Relaxed structures: Fm-3m ScS(100) on Im-3m Mo(110)

3 cells of ScS(100) on 6 of Mo(110), with [001] along [1-1-1]; the film is strained by +4.8% and −1.2% in the plane and −0.3% along its normal. The learned potential PET-MAD placed the film on the substrate, for up to three pairs of terminations. DFT then relaxed up to 6 Å on each side of the interface, with the rest of the substrate held and the rest of the film rigid, and the same atoms of each slab alone.

The interface (36 Mo, 15 S and 15 Sc atoms), relaxed in r2SCAN+rVV10:
66
Lattice="5.4539 0 0 -2.727 7.713 0 0 0 38.4" pbc="T T F"
Mo 0.908 1.288 7.34
Mo 3.635 1.288 7.34
Mo -0.001 3.859 7.34
Mo 2.726 3.859 7.34
Mo -0.91 6.43 7.34
Mo 1.817 6.43 7.34
Mo 0 0 9.461
Mo 2.727 0 9.461
Mo -0.909 2.571 9.461
Mo 1.818 2.571 9.461
Mo -1.818 5.142 9.461
Mo 0.909 5.142 9.461
Mo 0.909 1.286 11.687
Mo 3.636 1.286 11.687
Mo 0 3.857 11.687
Mo 2.727 3.857 11.687
Mo -0.909 6.428 11.687
Mo 1.818 6.428 11.687
Mo 2.727 0 13.909
Mo -0.908 2.572 13.912
Mo 1.82 2.565 13.916
Mo 0.907 5.148 13.916
Mo 3.635 5.141 13.911
Mo -2.727 7.712 13.913
Mo 0.913 1.278 16.135
Mo 3.644 1.278 16.145
Mo 0.002 3.857 16.12
Mo 2.726 3.858 16.119
Mo 1.815 6.434 16.136
Mo -0.915 6.435 16.151
Mo 4.511 2.506 18.267
Mo 1.881 2.63 18.296
Mo 0.849 5.085 18.307
Mo -1.786 5.205 18.273
Mo 0.005 0.004 18.406
Mo -0.004 7.707 18.357
S 4.127 1.264 20.504
S -1.29 6.456 20.489
S 1.418 3.859 20.558
Sc 1.314 1.296 20.781
Sc -1.3 3.862 20.761
Sc 1.512 6.421 20.781
Sc 4.15 1.282 23.12
Sc -1.311 6.435 23.112
Sc 1.424 3.861 23.162
S 1.421 1.29 23.294
S -1.306 3.859 23.285
S 1.42 6.429 23.295
Sc 1.421 1.289 25.838
S 4.148 1.289 25.838
Sc -1.306 3.86 25.838
S 1.421 3.86 25.838
S -1.306 6.431 25.838
Sc 1.421 6.431 25.838
S 1.422 1.285 28.371
Sc 4.152 1.285 28.448
S -1.305 3.856 28.371
Sc 1.425 3.856 28.448
Sc -1.302 6.427 28.448
S 1.422 6.427 28.371
Sc 1.422 1.288 30.825
Sc -1.306 3.859 30.825
Sc 1.421 6.429 30.825
S 4.15 1.287 31.118
S 1.423 3.858 31.118
S -1.304 6.429 31.118

The strained slab of Fm-3m ScS(100) alone (15 S and 15 Sc atoms), relaxed in r2SCAN+rVV10:
30
Lattice="5.4539 0 0 -2.727 7.713 0 0 0 24" pbc="T T F"
S 4.159 1.292 6.684
S 1.433 3.863 6.684
S -1.294 6.434 6.684
Sc 1.432 1.292 7.008
Sc -1.296 3.863 7.008
Sc 1.433 6.434 7.008
Sc 4.16 1.291 9.354
Sc 1.435 3.863 9.354
Sc -1.294 6.434 9.354
S 1.434 1.292 9.46
S -1.293 3.862 9.46
S 1.434 6.433 9.46
Sc 1.435 1.294 12.003
S 4.161 1.294 12.003
Sc -1.292 3.865 12.003
S 1.435 3.865 12.003
S -1.293 6.436 12.003
Sc 1.435 6.436 12.003
S 1.435 1.29 14.537
S -1.292 3.861 14.537
S 1.435 6.432 14.537
Sc 4.165 1.29 14.613
Sc 1.438 3.861 14.613
Sc -1.288 6.432 14.613
Sc 1.435 1.292 16.99
Sc -1.292 3.863 16.99
Sc 1.435 6.434 16.99
S 4.163 1.292 17.284
S 1.436 3.863 17.284
S -1.291 6.434 17.284
